Relaxed structures: Pnnm FeP2(101) on P-4m2 InGaAs2(001) [zincblende (100)]

1 cell of FeP2(101) on 2 of InGaAs2(001), with [010] along [110]; the film is strained by +4.0% and +3.9% in the plane and −1.4% along its normal. The learned potential PET-MAD placed the film on the substrate, for up to three pairs of terminations. DFT then relaxed up to 6 Å on each side of the interface, with the rest of the substrate held and the rest of the film rigid, and the same atoms of each slab alone.

The interface (16 As, 20 Fe, 8 Ga, 8 In and 40 P atoms), relaxed in r2SCAN+rVV10:
92
Lattice="4.1287 4.1287 0 -4.1287 4.1287 0 0 0 60.48" pbc="T T F"
As -2.066 3.893 7.925
As 2.061 4.356 7.924
Ga -2.064 6.188 7.893
In -0.003 4.122 9.616
In -0.003 8.253 9.612
As -0.003 2.058 11.233
As 0.005 6.189 11.234
Ga -2.064 2.064 12.587
Ga 2.064 2.064 12.587
As -2.064 4.129 13.95
As 2.064 4.129 13.95
In 0 0 15.551
In 0 4.129 15.551
As 0 2.064 17.153
As 0 6.193 17.153
Ga -2.064 2.064 18.516
Ga 2.064 2.064 18.516
As -2.064 4.129 19.879
As 2.064 4.129 19.879
In 0 0 21.48
In 0 4.129 21.48
As 0 2.064 23.082
As 0 6.193 23.082
Ga -2.064 2.064 24.445
Ga 2.064 2.064 24.445
As -2.073 4.121 25.805
As 2.009 4.143 25.81
In -0.041 8.21 27.382
In -0.032 4.127 27.467
As 0.589 1.996 29.028
As 0.063 6.205 29.035
Ga -1.763 2.522 29.405
P 1.58 2.891 31.108
P -1.518 4.105 31.055
Fe -0.426 1.964 31.404
Fe -0.509 6.107 31.381
P -3.658 4.058 31.732
P 1.552 5.143 31.665
P -0.525 3.062 33.288
P -1.558 6.118 33.36
Fe 0.476 0.995 33.735
Fe 0.502 5.133 33.687
P -2.669 3.087 34.1
P 2.555 4.158 34.123
P 0.457 2.102 35.66
P -0.599 5.153 35.663
Fe -2.683 4.175 36.068
Fe 1.447 4.173 36.069
P -1.689 2.114 36.465
P -0.626 7.314 36.463
P 0.351 4.203 38.013
P -2.715 5.271 38.011
Fe -1.721 3.213 38.41
Fe 2.409 3.211 38.411
P -0.727 1.152 38.807
P 0.337 6.352 38.805
P 1.313 3.241 40.355
P -1.753 4.309 40.353
Fe -0.759 2.251 40.752
Fe -0.758 6.378 40.753
P -3.894 4.319 41.149
P 1.298 5.39 41.147
P 2.275 2.279 42.697
P -0.791 3.347 42.695
Fe 0.203 1.289 43.094
Fe 0.204 5.416 43.095
P -2.932 3.357 43.491
P 2.26 4.428 43.489
P 0.171 2.385 45.037
P -0.892 5.445 45.039
Fe -2.963 4.456 45.436
Fe 1.166 4.454 45.437
P -1.97 2.395 45.832
P 3.222 3.466 45.831
P 1.133 1.423 47.379
P 0.07 4.483 47.381
Fe -2.002 3.494 47.778
Fe 2.128 3.492 47.779
P -1.008 1.433 48.174
P 0.056 6.633 48.173
P 0.996 3.535 49.71
P -2.042 4.627 49.71
Fe -1.075 2.584 50.086
Fe -1.09 6.7 50.086
P -0.082 0.521 50.462
P 0.972 5.707 50.457
P 1.945 2.594 52.188
P -1.098 3.685 52.185
Fe -0.176 1.579 52.334
Fe -0.075 5.805 52.334
P -3.361 3.706 52.65
P 1.926 4.862 52.649

The strained slab of Pnnm FeP2(101) alone (20 Fe and 40 P atoms), relaxed in r2SCAN+rVV10:
60
Lattice="4.1287 4.1287 0 -4.1287 4.1287 0 0 0 34.56" pbc="T T F"
P 1.484 2.996 6.481
P -1.489 4.151 6.481
Fe -0.521 2.155 6.783
Fe -0.649 6.156 6.783
P -3.74 4.165 6.991
P 1.469 5.246 6.992
P -0.58 3.168 8.698
P -1.663 6.214 8.697
Fe 0.408 1.081 9.064
Fe 0.425 5.226 9.065
P -2.748 3.171 9.465
P 2.462 4.254 9.464
P 0.379 2.183 11.023
P -0.677 5.256 11.024
Fe -2.764 4.269 11.425
Fe 1.366 4.267 11.427
P -1.77 2.208 11.822
P -0.706 7.408 11.821
P 0.27 4.296 13.37
P -2.796 5.365 13.368
Fe -1.802 3.307 13.767
Fe 2.328 3.305 13.768
P -0.808 1.246 14.164
P 0.256 6.446 14.163
P 1.232 3.334 15.712
P -1.834 4.403 15.71
Fe -0.84 2.345 16.109
Fe -0.838 6.472 16.11
P 0.154 0.284 16.506
P 1.218 5.484 16.505
P 2.194 2.372 18.054
P -0.872 3.441 18.052
Fe 0.123 1.383 18.451
Fe 0.124 5.51 18.452
P -3.013 3.45 18.848
P 2.18 4.522 18.846
P 0.09 2.479 20.394
P -0.973 5.539 20.396
Fe -3.044 4.549 20.793
Fe 1.086 4.548 20.794
P -2.051 2.489 21.19
P 3.142 3.56 21.188
P 1.052 1.517 22.736
P -0.011 4.577 22.738
Fe -2.082 3.587 23.135
Fe 2.048 3.586 23.136
P -1.089 1.527 23.532
P -0.025 6.727 23.53
P 0.915 3.628 25.067
P -2.123 4.721 25.067
Fe -1.156 2.678 25.443
Fe -1.171 6.794 25.443
P -0.163 0.615 25.819
P 0.892 5.801 25.814
P 1.864 2.688 27.545
P -1.179 3.779 27.542
Fe -0.256 1.673 27.692
Fe -0.156 5.898 27.691
P -3.442 3.8 28.007
P 1.845 4.956 28.007

The interface (16 As, 20 Fe, 8 Ga, 8 In and 40 P atoms), relaxed in r2SCAN+rVV10:
92
Lattice="4.1287 4.1287 0 -4.1287 4.1287 0 0 0 60.48" pbc="T T F"
In 0 0.005 7.929
As 0.001 2.473 8.179
As 0.002 5.793 8.181
Ga -2.065 2.064 9.63
Ga 2.063 2.063 9.63
As -2.076 4.127 11.028
As 2.077 4.128 11.026
In 0 0 12.624
In 0 4.129 12.624
As 0 2.064 14.226
As 0 6.193 14.226
Ga -2.064 2.064 15.589
Ga 2.064 2.064 15.589
As -2.064 4.129 16.952
As 2.064 4.129 16.952
In 0 0 18.553
In 0 4.129 18.553
As 0 2.064 20.155
As 0 6.193 20.155
Ga -2.064 2.064 21.518
Ga 2.064 2.064 21.518
As -2.064 4.129 22.881
As 2.064 4.129 22.881
In 0 0 24.482
In 0 4.129 24.482
As -0.013 2.091 26.088
As 0.014 6.178 26.085
Ga -2.039 2.075 27.517
Ga -2.066 6.175 27.467
As -2.317 4.139 28.889
As 2.695 4.091 28.88
In 0.159 4.501 29.202
P 0.545 6.205 31.029
P -0.504 0.861 31.117
Fe -2.596 4.087 31.331
Fe 1.645 4.082 31.368
P -0.528 3.115 31.637
P -1.601 6.17 31.677
P -3.64 4.106 33.321
P 1.513 5.179 33.252
Fe -1.587 3.126 33.65
Fe 2.521 3.112 33.694
P 0.476 2.146 34.085
P -0.63 5.203 34.06
P -2.679 3.143 35.63
P 2.506 4.221 35.621
Fe -0.632 2.165 36.028
Fe -0.633 6.295 36.026
P 0.361 4.235 36.423
P -2.705 5.306 36.422
P -1.728 2.195 37.971
P -0.666 7.392 37.97
Fe 0.33 1.203 38.37
Fe 0.329 5.333 38.368
P 1.323 3.273 38.765
P -1.743 4.344 38.764
P -0.766 1.232 40.313
P 0.296 6.43 40.312
Fe -2.837 4.37 40.711
Fe 1.291 4.372 40.71
P 2.285 2.311 41.107
P -0.781 3.382 41.106
P 0.196 0.271 42.655
P 1.258 5.468 42.654
Fe -1.875 3.408 43.053
Fe 2.253 3.41 43.052
P 0.181 2.42 43.448
P -0.882 5.477 43.449
P -2.971 3.437 44.997
P 2.22 4.506 44.995
Fe -0.913 2.446 45.395
Fe -0.914 6.576 45.394
P 1.143 1.458 45.789
P 0.08 4.515 45.791
P -2.009 2.475 47.339
P 3.182 3.544 47.337
Fe 0.049 1.484 47.737
Fe 0.048 5.614 47.736
P 1.042 3.553 48.133
P -2.023 4.625 48.131
P -1.083 1.526 49.669
P 0.007 6.747 49.668
Fe -3.169 4.692 50.044
Fe 0.974 4.705 50.044
P 1.968 2.641 50.42
P -1.107 3.699 50.416
P -0.134 0.586 52.146
P 0.951 5.806 52.143
Fe 1.874 3.7 52.293
Fe -2.154 3.796 52.292
P -0.153 2.854 52.608
P -1.312 5.827 52.608
